Relaxed structures from a DFT study of interstitial O in amorphous In-Ga-Zn oxide (In:Ga:Zn = 3:1:1)

They can include metastable forms and reference structures, such as a clean host or a free molecule. Learned potentials proposed many of the starting structures, and made any amorphous part.

A periodic cell (Ga14In42O99Zn14), relaxed in r2SCAN:
169
Lattice="13.0071 0 0 0 13.0071 0 0 0 13.0071" pbc="T T T"
O 11.781 0.721 0.003
O 2.268 8.494 0.051
O 8.164 8.348 0.29
O 6.424 10.518 0.333
O 3.64 11.291 0.258
O 10.306 5.735 0.487
Ga 5.004 6.023 0.54
Ga 11.625 7.058 0.63
Zn 11.516 10.324 0.622
Ga 1.789 6.827 0.701
Zn 8.411 10.333 0.687
O 8.895 0.639 0.785
O 6.93 5.492 0.769
Ga 8.054 2.22 0.857
In 3.254 3.432 0.872
O 1.183 3.742 0.943
In 12.577 2.371 0.965
In 1.845 10.334 0.962
O 1.542 12.602 1.232
O 5.402 7.715 1.272
Ga 3.232 0.357 1.362
Ga 5.074 10.967 1.433
O 6.284 2.261 1.473
O 12.03 8.676 1.533
O 4.482 4.785 1.971
In 7.45 7.283 1.991
O 11.59 11.753 2.073
Zn 10.027 0.016 2.175
O 4.772 12.654 2.239
O 8.614 3.373 2.258
O 11.737 3.654 2.338
In 6.55 4.207 2.383
In 10.078 4.989 2.438
O 8.883 11.222 2.362
O 3.428 1.959 2.539
O 1.782 6.616 2.504
O 11.898 6.368 2.655
In 0.421 4.938 2.87
O 1.17 10.147 2.863
O 4.393 10.085 2.867
O 0.285 1.55 3.037
O 9.092 6.71 3.085
In 0.42 12.219 3.132
In 5.518 1.407 3.252
Ga 12.207 8.082 3.283
In 3.511 5.845 3.472
O 6.342 6.045 3.495
O 7.466 8.981 3.509
Zn 10.549 10.906 3.527
O 10.296 1.115 3.769
Ga 2.016 1.794 3.78
O 2.115 4.114 3.784
O 2.279 12.904 3.843
In 7.6 11.281 3.993
O 7.269 0.428 4.057
Zn 2.118 9.022 4.142
In 11.801 2.62 4.221
In 5.495 8.736 4.157
O 10.926 9.144 4.166
In 8.614 2.381 4.252
O 6.521 3.162 4.272
In 3.93 11.712 4.319
O 3.647 7.791 4.396
O 9.97 4.061 4.466
In 9.146 8.084 4.634
O 0.332 8.148 4.798
O 12.207 11.736 4.808
O 12.611 4.548 4.973
O 4.766 0.6 5.139
O 5.821 10.717 5.078
O 9.316 11.501 5.15
O 4.164 5.235 5.346
In 6.262 5.172 5.365
O 2.76 10.393 5.375
Zn 10.779 12.989 5.467
O 1.895 2.078 5.594
Ga 10.934 5.128 5.657
In 12.411 9.921 5.729
O 10.543 6.916 5.755
In 2.098 4.278 5.907
O 6.048 7.431 5.928
O 11.811 1.699 6.086
In 6.816 0.75 6.157
O 8.661 1.713 6.246
O 1.942 6.33 6.5
In 3.89 7.098 6.483
O 8.543 8.947 6.496
In 3.564 1.288 6.749
Ga 0.545 7.41 6.773
O 7.074 4.342 7.013
Zn 5.562 10.736 7.031
Zn 0.381 1.905 7.159
O 0.735 9.17 7.195
In 9.103 11.106 7.225
O 3.578 3.429 7.261
O 10.499 4.412 7.309
Ga 7.196 7.835 7.345
O 11.014 9.98 7.278
In 2.406 10.476 7.402
O 7.062 12.093 7.421
O 10.535 12.744 7.498
In 10.29 1.934 7.622
O 0.82 3.932 7.603
In 10.316 7.949 7.649
O 4.064 11.984 7.626
O 5.564 1.568 7.683
O 3.74 8.827 7.711
O 8.574 6.801 8.032
O 12.278 6.834 8.032
O 0.908 11.861 7.954
O 4.84 5.862 8.085
O 2.007 1.409 8.224
In 5.477 3.701 8.24
O 6.376 9.32 8.226
Zn 11.998 11.611 8.207
In 12.122 4.566 8.592
In 8.483 4.824 8.581
O 5.988 6.629 8.64
O 12.071 2.351 8.87
In 2.255 3.336 9.011
In 5.625 12.932 9.019
O 9.338 2.994 9.123
O 8.851 10.832 9.306
In 4.803 8.169 9.39
In 1.863 12.858 9.552
O 10.336 8.411 9.722
Ga 7.258 10.124 9.696
O 6.911 3.934 9.824
O 4.16 3.359 9.893
O 3.148 6.994 10.121
O 11.991 11.085 10.076
O 5.903 11.233 10.193
O 3.867 0.198 10.347
In 12.129 7.434 10.318
O 2.186 10.912 10.418
In 8.23 2.044 10.531
O 11.873 5.39 10.468
Zn 10.281 10.346 10.518
O 6.445 1.069 10.638
O 0.818 8.585 10.563
O 1.776 4.33 10.743
O 7.31 8.627 10.746
O 9.893 0.772 10.775
In 11.789 1.637 10.828
Ga 0.448 10.373 10.828
O 8.877 5.655 10.902
O 0.638 0.664 10.981
In 3.729 5.192 11.015
Ga 2.536 8.288 11.241
O 4.296 9.146 11.209
In 4.117 11.284 11.253
In 4.732 1.96 11.402
In 9.122 7.666 11.452
In 7.042 4.863 11.714
O 5.538 6.441 11.711
Zn 10.382 4.702 11.838
Zn 0.314 4.625 11.927
O 11.815 3.328 12.136
O 11.095 8.007 12.108
O 8.262 3.174 12.304
O 4.867 3.866 12.392
Zn 9.974 12.808 12.411
In 6.08 8.574 12.455
O 9.951 10.843 12.476
O 0.236 10.759 12.637
Zn 0.418 12.758 12.654
O 3.402 1.501 12.934
O 0.217 6.327 12.928
O 3.157 5.826 13.002

A periodic cell (Ga14In42O99Zn14), relaxed in HSE06:
169
Lattice="13.0071 0 0 0 13.0071 0 0 0 13.0071" pbc="T T T"
O 11.811 0.759 0.014
O 2.256 8.502 0.05
O 3.651 11.275 0.247
O 8.168 8.336 0.294
O 6.42 10.504 0.332
O 10.336 5.722 0.505
Ga 5.016 6.009 0.54
Ga 11.634 7.056 0.624
Zn 11.521 10.332 0.624
Ga 1.796 6.832 0.71
Zn 8.405 10.334 0.685
O 8.903 0.652 0.792
O 6.928 5.47 0.772
Ga 8.041 2.219 0.866
In 3.26 3.423 0.896
In 1.856 10.348 0.941
In 12.584 2.406 0.967
O 1.201 3.737 0.978
O 1.555 12.605 1.23
O 5.426 7.7 1.257
Ga 3.233 0.369 1.372
Ga 5.078 10.974 1.425
O 6.282 2.251 1.504
O 11.998 8.668 1.538
O 4.477 4.792 1.983
In 7.453 7.27 1.99
O 11.581 11.756 2.082
Zn 10.01 0.018 2.196
O 4.766 12.659 2.235
O 8.611 3.372 2.259
O 11.739 3.653 2.352
In 6.547 4.196 2.387
In 10.077 4.986 2.444
O 8.866 11.22 2.378
O 1.776 6.616 2.506
O 3.413 1.952 2.563
O 11.902 6.358 2.665
O 1.193 10.159 2.833
In 0.414 4.942 2.895
O 4.429 10.102 2.873
O 0.277 1.543 3.059
O 9.103 6.716 3.071
In 0.416 12.2 3.122
In 5.519 1.398 3.269
Ga 12.179 8.068 3.281
In 3.489 5.846 3.47
O 6.392 6.01 3.498
O 7.459 8.96 3.52
Zn 10.538 10.888 3.522
O 10.285 1.121 3.785
Ga 2.003 1.749 3.797
O 2.101 4.158 3.816
O 2.264 12.877 3.853
In 7.604 11.281 4.013
O 7.254 0.415 4.08
Zn 2.115 9.027 4.131
In 11.79 2.617 4.226
In 5.497 8.754 4.17
O 10.9 9.126 4.165
In 8.607 2.385 4.258
O 6.52 3.145 4.269
In 3.938 11.714 4.31
O 3.662 7.789 4.377
O 9.951 4.058 4.465
In 9.124 8.068 4.635
O 0.316 8.161 4.778
O 12.208 11.71 4.798
O 12.573 4.535 4.977
O 4.753 0.592 5.145
O 5.837 10.722 5.079
O 9.312 11.489 5.164
O 4.164 5.244 5.334
In 6.246 5.164 5.355
O 2.804 10.381 5.363
Zn 10.792 12.977 5.464
O 1.918 2.086 5.598
Ga 10.909 5.124 5.657
In 12.371 9.896 5.714
O 10.505 6.906 5.76
In 2.126 4.284 5.919
O 6.039 7.435 5.922
O 11.811 1.701 6.092
In 6.822 0.754 6.169
O 8.662 1.707 6.238
O 1.942 6.341 6.479
In 3.89 7.102 6.463
O 8.532 8.929 6.502
In 3.574 1.303 6.751
Ga 0.554 7.423 6.77
O 7.049 4.339 6.997
Zn 5.579 10.761 7.032
Zn 0.389 1.933 7.157
O 0.734 9.188 7.152
In 9.111 11.101 7.229
O 3.59 3.433 7.267
O 10.494 4.441 7.326
O 11.003 9.958 7.271
Ga 7.176 7.83 7.351
In 2.409 10.48 7.368
O 7.068 12.108 7.428
O 10.55 12.725 7.495
In 10.293 1.897 7.621
O 0.841 3.942 7.612
In 10.287 7.933 7.646
O 4.068 11.977 7.639
O 5.56 1.569 7.678
O 3.696 8.806 7.704
O 8.55 6.785 8.035
O 12.279 6.852 8.011
O 0.934 11.848 7.969
O 4.846 5.872 8.053
O 2.021 1.416 8.229
In 5.482 3.71 8.25
O 6.354 9.317 8.235
Zn 12.018 11.578 8.206
In 8.48 4.799 8.528
In 12.132 4.579 8.569
O 5.936 6.65 8.619
O 12.049 2.381 8.872
In 2.278 3.338 9.009
In 5.613 12.942 9.022
O 9.264 2.943 9.052
O 8.838 10.819 9.293
In 4.758 8.178 9.368
In 1.878 12.858 9.549
O 10.33 8.398 9.713
Ga 7.242 10.126 9.696
O 6.92 3.986 9.813
O 4.175 3.369 9.896
O 3.155 6.98 10.14
O 11.997 11.042 10.067
O 5.905 11.253 10.198
In 12.126 7.455 10.292
O 3.869 0.197 10.356
O 11.914 5.412 10.437
O 2.185 10.933 10.448
In 8.228 2.046 10.531
Zn 10.271 10.351 10.511
O 6.431 1.105 10.611
O 0.823 8.583 10.566
O 1.802 4.314 10.739
O 9.912 0.817 10.794
In 11.809 1.661 10.829
O 7.331 8.651 10.768
Ga 0.458 10.37 10.835
O 8.903 5.664 10.934
O 0.62 0.642 10.954
In 3.735 5.187 11.037
O 4.299 9.14 11.194
In 4.119 11.278 11.247
Ga 2.538 8.274 11.252
In 4.725 1.967 11.406
In 9.124 7.672 11.453
In 7.073 4.881 11.708
O 5.554 6.42 11.715
Zn 10.439 4.751 11.83
Zn 0.338 4.65 11.904
O 11.847 3.348 12.122
O 11.098 7.979 12.089
O 8.197 3.147 12.299
O 4.824 3.856 12.41
Zn 9.99 12.834 12.42
In 6.09 8.562 12.453
O 9.952 10.859 12.477
O 0.239 10.766 12.639
Zn 0.424 12.769 12.651
O 3.42 1.504 12.949
O 0.229 6.327 12.941
O 3.169 5.856 13.004

A periodic cell (Ga14In42O99Zn14, charge -1, net moment 1 μB), relaxed in r2SCAN:
169
Lattice="13.0071 0 0 0 13.0071 0 0 0 13.0071" pbc="T T T"
O 3.17 5.741 0.035
O 2.363 8.493 0.068
O 8.2 8.335 0.332
O 6.409 10.503 0.307
O 3.754 11.417 0.374
O 10.353 5.761 0.501
Ga 5.011 5.972 0.512
Zn 11.515 10.267 0.545
O 6.936 5.485 0.739
Ga 1.869 6.852 0.704
Ga 11.682 7.073 0.656
Zn 8.407 10.324 0.694
O 8.897 0.617 0.771
In 1.848 10.392 0.752
Ga 8.083 2.21 0.853
In 3.286 3.416 0.895
In 12.614 2.36 0.983
O 1.217 3.715 0.999
O 5.415 7.667 1.238
O 1.56 12.638 1.175
Ga 3.315 0.284 1.318
O 6.318 2.244 1.481
Ga 5.148 10.941 1.527
O 12.056 8.681 1.562
O 4.508 4.761 2.012
In 7.446 7.274 2.007
O 11.599 11.727 2.003
Zn 10.061 13.004 2.141
O 8.65 3.383 2.24
O 4.842 12.634 2.342
O 11.778 3.659 2.353
In 6.576 4.198 2.361
In 10.126 4.996 2.446
O 8.875 11.216 2.37
O 3.468 1.921 2.542
O 1.853 6.581 2.515
O 11.946 6.375 2.721
O 1.323 10.171 2.738
In 0.478 4.934 2.845
O 4.485 10.056 2.949
O 0.308 1.53 3.031
In 0.467 12.167 3.046
O 9.109 6.694 3.07
In 5.544 1.411 3.279
Ga 12.237 8.114 3.32
O 6.388 6.032 3.483
O 7.479 8.966 3.53
Zn 10.582 10.892 3.497
In 3.537 5.805 3.553
O 10.311 1.126 3.722
Ga 2.047 1.755 3.764
O 2.126 4.061 3.84
O 2.293 12.871 3.835
In 7.603 11.284 4.016
O 7.29 0.434 4.1
Zn 2.19 9.038 4.092
In 8.645 2.378 4.229
In 11.837 2.605 4.223
In 5.527 8.708 4.246
O 10.942 9.155 4.177
O 6.568 3.162 4.26
In 3.959 11.711 4.362
O 10.019 4.052 4.469
O 3.688 7.763 4.458
In 9.199 8.09 4.59
O 12.159 11.761 4.678
O 0.371 8.272 4.8
O 12.655 4.521 5.019
O 9.326 11.513 5.142
O 4.792 0.606 5.181
O 5.861 10.688 5.156
In 6.34 5.159 5.34
O 4.258 5.185 5.396
O 2.751 10.411 5.404
Zn 10.719 13.004 5.435
O 1.878 1.977 5.605
Ga 10.965 5.118 5.674
O 10.497 6.885 5.773
In 12.563 10.096 5.823
In 1.895 4.227 5.95
O 6.124 7.38 5.949
O 11.855 1.642 6.067
In 6.863 0.798 6.204
O 8.711 1.761 6.233
O 1.933 6.339 6.332
O 8.607 8.984 6.456
In 3.93 6.958 6.584
Ga 0.574 7.428 6.747
Zn 0.527 1.032 6.815
In 3.644 1.357 6.774
O 7.034 4.348 7.04
O 0.341 12.061 6.998
Zn 5.603 10.688 7.106
Ga 7.302 7.913 7.247
O 0.797 9.16 7.235
In 9.112 11.114 7.209
O 3.505 3.433 7.278
O 10.501 4.41 7.321
O 11.038 9.995 7.267
O 7.087 12.093 7.425
In 2.524 10.375 7.457
O 10.438 12.8 7.488
In 10.371 1.966 7.626
In 10.355 7.962 7.649
O 5.593 1.605 7.733
O 4.14 11.91 7.716
O 0.87 4.16 7.753
O 3.792 8.722 7.758
O 12.278 6.856 7.989
O 8.507 6.817 8.074
O 2.024 1.247 8.207
In 5.37 3.897 8.272
O 4.909 6.062 8.324
O 6.372 9.16 8.283
Zn 11.866 11.675 8.271
In 12.11 4.555 8.64
In 8.484 4.803 8.552
O 12.068 2.391 8.948
In 2.142 3.217 9.027
O 1.324 11.261 8.96
In 5.708 12.921 9.033
O 9.324 2.99 9.099
O 8.869 10.728 9.254
In 4.803 7.827 9.414
O 10.372 8.38 9.727
Ga 7.298 10.001 9.707
O 6.887 3.978 9.805
In 2.105 12.943 9.795
O 4.09 3.317 9.899
O 11.902 11.226 10.11
O 6.099 11.259 10.224
O 3.002 7.057 10.285
In 12.188 7.462 10.307
O 4.027 0.104 10.485
In 8.268 2.044 10.528
O 11.892 5.429 10.503
O 0.777 8.679 10.485
Zn 10.28 10.309 10.513
Ga 0.504 10.498 10.624
O 6.493 1.08 10.658
O 9.912 0.771 10.773
O 1.75 4.202 10.81
O 7.432 8.539 10.775
In 11.808 1.652 10.863
O 8.911 5.631 10.918
O 0.708 0.721 11.046
In 3.626 5.193 11.011
O 4.546 9.073 11.142
Ga 2.55 8.588 11.217
O 2.389 10.571 11.182
In 4.811 2.004 11.42
In 4.415 11.189 11.409
In 9.205 7.625 11.505
O 5.538 6.415 11.623
In 7.051 4.855 11.695
Zn 10.405 4.703 11.86
Zn 0.31 4.654 11.951
O 11.154 8.033 12.134
O 11.826 3.346 12.179
O 8.273 3.167 12.3
O 4.902 3.9 12.39
In 6.147 8.497 12.444
Zn 9.958 12.774 12.382
O 0.138 10.776 12.537
O 9.908 10.819 12.458
Zn 0.338 12.724 12.656
O 3.493 1.506 12.946
O 11.754 0.75 13.004
O 0.269 6.32 12.997

A periodic cell (Ga14In42O99Zn14, charge -1, net moment 1 μB), relaxed in HSE06:
169
Lattice="13.0071 0 0 0 13.0071 0 0 0 13.0071" pbc="T T T"
O 11.794 0.773 0
O 0.279 6.309 0.009
O 3.187 5.748 0.065
O 2.361 8.488 0.069
O 8.207 8.317 0.333
O 6.42 10.482 0.332
O 3.771 11.418 0.349
O 10.387 5.737 0.528
Ga 5.032 5.964 0.533
Zn 11.54 10.278 0.544
Ga 11.686 7.067 0.649
O 6.943 5.458 0.747
Ga 1.877 6.854 0.712
Zn 8.412 10.315 0.697
In 1.867 10.397 0.724
O 8.913 0.626 0.782
Ga 8.077 2.204 0.863
In 3.302 3.412 0.922
In 12.623 2.379 0.989
O 1.237 3.702 1.026
O 5.45 7.654 1.246
O 1.576 12.637 1.176
Ga 3.321 0.287 1.303
O 6.323 2.231 1.51
Ga 5.149 10.953 1.517
O 12.024 8.666 1.566
O 4.517 4.765 2.037
In 7.471 7.259 2.006
O 11.595 11.725 2.011
O 8.655 3.374 2.244
Zn 10.046 12.998 2.168
O 4.826 12.643 2.333
O 11.784 3.655 2.367
In 6.583 4.181 2.368
O 8.868 11.21 2.387
In 10.131 4.993 2.462
O 1.843 6.597 2.514
O 3.446 1.913 2.562
O 11.957 6.356 2.738
O 1.339 10.172 2.702
In 0.481 4.937 2.829
O 0.294 1.524 3.042
O 9.155 6.722 3.047
O 4.506 10.082 2.953
In 0.46 12.132 3.035
In 5.54 1.399 3.289
Ga 12.226 8.09 3.317
In 3.512 5.816 3.548
O 6.489 5.988 3.482
O 7.48 8.946 3.541
Zn 10.575 10.867 3.493
O 10.3 1.127 3.741
Ga 2.027 1.691 3.764
O 2.11 4.143 3.861
O 2.263 12.834 3.859
In 7.609 11.28 4.03
O 7.265 0.412 4.12
Zn 2.189 9.052 4.089
In 8.637 2.378 4.235
In 11.827 2.603 4.227
In 5.529 8.727 4.244
O 10.936 9.133 4.186
O 6.567 3.137 4.26
O 3.703 7.77 4.439
In 3.957 11.712 4.362
O 10.009 4.047 4.473
In 9.186 8.077 4.597
O 12.17 11.732 4.685
O 0.367 8.272 4.785
O 12.628 4.505 5.044
O 4.758 0.61 5.178
O 5.875 10.691 5.15
O 9.322 11.493 5.152
In 6.334 5.156 5.326
O 4.275 5.217 5.368
O 2.792 10.402 5.412
Zn 10.732 12.985 5.432
O 1.882 2.019 5.586
Ga 10.944 5.11 5.687
O 10.462 6.871 5.785
In 12.501 10.043 5.788
In 1.83 4.264 5.939
O 6.126 7.391 5.933
O 11.834 1.654 6.075
In 6.853 0.798 6.21
O 8.692 1.755 6.224
O 1.933 6.35 6.375
O 8.599 8.964 6.467
In 3.94 6.961 6.561
In 3.651 1.474 6.73
Ga 0.584 7.452 6.774
Zn 0.523 1.14 6.854
O 7.008 4.346 7.02
O 0.335 12.143 7.024
Zn 5.624 10.689 7.101
O 0.783 9.199 7.199
In 9.101 11.105 7.21
O 3.502 3.516 7.27
O 10.479 4.43 7.346
Ga 7.285 7.899 7.254
O 11.021 9.978 7.257
O 7.087 12.106 7.426
In 2.533 10.369 7.457
O 10.428 12.781 7.479
In 10.34 1.929 7.625
O 5.562 1.601 7.709
O 0.837 4.111 7.747
In 10.327 7.946 7.651
O 3.746 8.69 7.756
O 4.161 11.837 7.766
O 12.273 6.876 7.98
O 8.488 6.798 8.076
O 2.065 1.308 8.195
In 5.37 3.956 8.283
O 4.937 6.103 8.296
O 6.36 9.148 8.293
Zn 11.856 11.645 8.258
In 8.464 4.78 8.51
In 12.093 4.539 8.637
O 12.002 2.394 8.957
O 9.219 2.93 9.031
In 2.183 3.28 9.012
O 1.349 11.272 8.955
In 5.668 12.92 9.018
O 8.851 10.716 9.243
In 4.769 7.84 9.395
O 10.361 8.369 9.718
Ga 7.276 10.009 9.713
In 2.1 12.969 9.743
O 6.881 4.055 9.797
O 4.11 3.349 9.896
O 11.916 11.178 10.089
O 6.096 11.282 10.235
O 3.02 7.04 10.309
In 12.176 7.474 10.282
O 4 0.106 10.481
In 8.264 2.018 10.534
O 11.921 5.439 10.479
O 0.777 8.663 10.475
Zn 10.271 10.315 10.505
O 6.461 1.116 10.602
Ga 0.532 10.489 10.597
O 9.926 0.794 10.798
O 1.779 4.215 10.802
O 7.447 8.569 10.801
In 11.821 1.659 10.875
O 0.7 0.701 11.006
O 8.932 5.635 10.963
In 3.645 5.195 11.06
O 4.569 9.061 11.132
Ga 2.546 8.568 11.225
O 2.399 10.523 11.197
In 4.797 2.011 11.409
In 4.392 11.177 11.375
In 9.2 7.63 11.501
In 7.076 4.865 11.7
O 5.55 6.396 11.657
Zn 0.331 4.672 11.93
Zn 10.456 4.742 11.863
O 11.152 7.991 12.114
O 11.858 3.354 12.17
O 8.207 3.127 12.292
O 4.873 3.882 12.407
Zn 9.979 12.783 12.401
In 6.152 8.491 12.451
O 0.158 10.782 12.524
O 9.918 10.823 12.462
Zn 0.364 12.73 12.643
O 3.511 1.517 12.955

A periodic cell (Ga14In42O99Zn14, charge -2), relaxed in r2SCAN:
169
Lattice="13.0071 0 0 0 13.0071 0 0 0 13.0071" pbc="T T T"
O 0.239 6.264 0.035
O 3.186 5.658 0.102
O 2.445 8.338 0.267
O 8.226 8.319 0.279
O 3.889 11.607 0.279
O 6.502 10.464 0.384
O 10.337 5.716 0.516
Ga 5.039 6.007 0.575
Ga 11.638 7.047 0.63
Zn 11.479 10.266 0.598
O 6.965 5.47 0.747
Zn 8.45 10.304 0.696
O 8.908 0.617 0.773
Ga 8.093 2.211 0.839
Ga 1.839 6.723 0.782
In 1.86 10.341 0.792
In 3.311 3.428 0.89
In 12.628 2.353 0.984
O 1.227 3.699 1.065
Ga 3.344 0.272 1.238
O 1.581 12.603 1.172
O 5.469 7.689 1.282
O 6.337 2.249 1.481
Ga 5.179 11.017 1.466
O 11.966 8.634 1.576
O 4.552 4.764 2.047
In 7.521 7.275 1.964
O 11.602 11.732 2.045
Zn 10.07 13.005 2.142
O 8.679 3.362 2.236
O 11.761 3.621 2.371
In 6.618 4.192 2.371
O 8.906 11.221 2.371
O 4.852 12.657 2.375
O 3.472 1.923 2.515
In 10.13 4.988 2.468
O 1.813 6.52 2.59
O 1.272 10.146 2.749
O 11.944 6.318 2.757
In 0.463 4.877 2.878
O 4.445 10.093 2.854
O 0.308 1.521 3.03
O 9.207 6.77 3.028
In 0.474 12.166 3.056
In 5.547 1.434 3.273
Ga 12.203 8.057 3.321
O 6.544 6.022 3.466
O 7.5 8.988 3.494
Zn 10.582 10.902 3.521
In 3.517 5.772 3.571
O 10.319 1.107 3.734
Ga 2.058 1.764 3.741
O 2.135 4.043 3.876
O 2.274 12.883 3.876
In 7.612 11.306 3.999
O 7.307 0.447 4.092
In 5.518 8.74 4.118
Zn 2.179 9.031 4.086
In 8.651 2.357 4.232
In 11.834 2.577 4.234
O 10.947 9.154 4.2
O 6.598 3.165 4.272
In 3.96 11.733 4.336
O 3.702 7.773 4.388
O 10.005 4.052 4.483
In 9.166 8.106 4.6
O 12.209 11.766 4.745
O 0.36 8.228 4.787
O 12.644 4.495 5.058
O 5.849 10.704 5.086
O 4.8 0.661 5.15
O 9.329 11.508 5.152
In 6.409 5.206 5.327
O 4.337 5.231 5.374
O 2.748 10.412 5.364
Zn 10.729 12.987 5.449
O 1.861 2.002 5.579
Ga 10.947 5.118 5.686
In 12.466 9.999 5.745
O 10.474 6.886 5.769
O 6.158 7.437 5.877
In 1.837 4.243 5.973
O 11.86 1.63 6.077
In 6.853 0.817 6.198
O 8.739 1.721 6.235
O 1.959 6.377 6.306
In 3.97 7.017 6.512
O 8.601 8.996 6.469
Zn 0.56 0.962 6.718
In 3.655 1.437 6.734
Ga 0.601 7.451 6.772
O 7.067 4.372 7.026
Zn 5.563 10.706 7.043
O 3.505 3.531 7.235
Ga 7.268 7.935 7.25
O 0.739 9.216 7.213
In 9.097 11.136 7.236
O 10.476 4.438 7.341
O 11.012 10.002 7.254
In 2.438 10.486 7.412
O 7.071 12.1 7.401
O 4.13 12.022 7.534
O 0.678 12.213 7.499
O 10.494 12.768 7.509
In 10.377 1.934 7.646
In 10.326 7.965 7.64
O 5.597 1.672 7.701
O 3.758 8.787 7.656
O 0.882 4.31 7.815
O 12.274 6.895 7.991
O 8.48 6.836 8.076
O 2.066 1.441 8.159
In 5.372 3.981 8.226
Zn 11.963 11.626 8.204
O 4.986 6.175 8.258
O 6.348 9.215 8.25
In 8.48 4.817 8.575
In 12.078 4.561 8.652
O 12.039 2.428 8.969
In 2.164 3.316 9.038
In 5.578 12.95 8.972
O 9.269 2.954 9.074
In 4.702 7.929 9.34
O 8.841 10.775 9.297
O 2.062 10.871 9.442
In 1.799 12.893 9.415
O 10.35 8.396 9.706
Ga 7.229 10.079 9.704
O 6.868 4.011 9.79
O 4.114 3.406 9.855
O 12.079 11.014 10.006
O 5.921 11.263 10.151
O 3.809 0.166 10.313
O 3.035 7.001 10.321
In 12.167 7.476 10.285
In 8.206 2.011 10.501
O 11.875 5.435 10.509
Zn 10.339 10.349 10.479
O 6.411 1.072 10.606
O 0.826 8.54 10.641
O 9.888 0.764 10.771
O 7.385 8.601 10.756
Ga 0.628 10.375 10.756
O 0.609 0.581 10.931
In 11.788 1.647 10.872
O 1.789 4.163 10.895
O 8.888 5.627 10.902
In 3.681 5.176 11.068
O 4.497 9.083 11.124
In 4.095 11.235 11.184
In 4.685 1.963 11.327
In 9.161 7.645 11.434
Ga 2.587 8.434 11.412
In 7.02 4.828 11.707
O 5.531 6.423 11.716
O 2.311 10.343 11.741
Zn 0.281 4.66 11.914
Zn 10.371 4.692 11.863
O 11.117 7.977 12.104
O 11.818 3.342 12.182
O 8.283 3.147 12.273
O 4.942 3.837 12.361
In 6.12 8.55 12.44
O 9.923 10.825 12.435
Zn 9.962 12.775 12.387
O 0.043 10.762 12.602
Zn 0.361 12.687 12.628
O 3.422 1.547 12.911
O 11.782 0.742 13.003
